Relaxed crystal structures

GdAl3(BO3)4 (R32), relaxed in r2SCAN:
{"group": "R32", "cell": {"a": 9.307, "c": 7.253}, "sites": [["Gd", "3a", 0, 0, 0], ["Al", "9d", 0.444, 0, 0], ["B", "3b", 0, 0, 0.5], ["B", "9e", 0.5577, 0, 0.5], ["O", "9e", 0.1487, 0, 0.5], ["O", "9e", 0.4092, 0, 0.5], ["O", "18f", 0.0335, 0.815, 0.1898]]}

Sc3Al(BO3)4 (R32), relaxed in r2SCAN:
{"group": "R32", "cell": {"a": 9.552, "c": 7.724}, "sites": [["Al", "3a", 0, 0, 0], ["Sc", "9d", 0.4632, 0, 0], ["B", "3b", 0, 0, 0.5], ["B", "9e", 0.5337, 0, 0.5], ["O", "9e", 0.1414, 0, 0.5], ["O", "9e", 0.3932, 0, 0.5], ["O", "18f", 0.0073, 0.8186, 0.1635]]}

LaAl3(BO3)4 (R32), relaxed in r2SCAN:
{"group": "R32", "cell": {"a": 9.366, "c": 7.357}, "sites": [["La", "3a", 0, 0, 0], ["Al", "9d", 0.4433, 0, 0], ["B", "3b", 0, 0, 0.5], ["B", "9e", 0.5598, 0, 0.5], ["O", "9e", 0.1486, 0, 0.5], ["O", "9e", 0.411, 0, 0.5], ["O", "18f", 0.0345, 0.812, 0.195]]}

Lu3Y(BO3)4 (R3m), relaxed in r2SCAN:
{"group": "R3m", "cell": {"a": 9.878, "c": 7.57}, "sites": [["Y", "3a", 0, 0, 0], ["Lu", "9b", 0.5019, 0.4981, -0.0089], ["B", "3a", 0, 0, 0.4585], ["B", "9b", 0.4999, 0.5001, 0.46], ["O", "9b", 0.9209, 0.0791, 0.4453], ["O", "9b", 0.4209, 0.5791, 0.444], ["O", "18c", 0.4204, 0.0789, 0.4481]]}
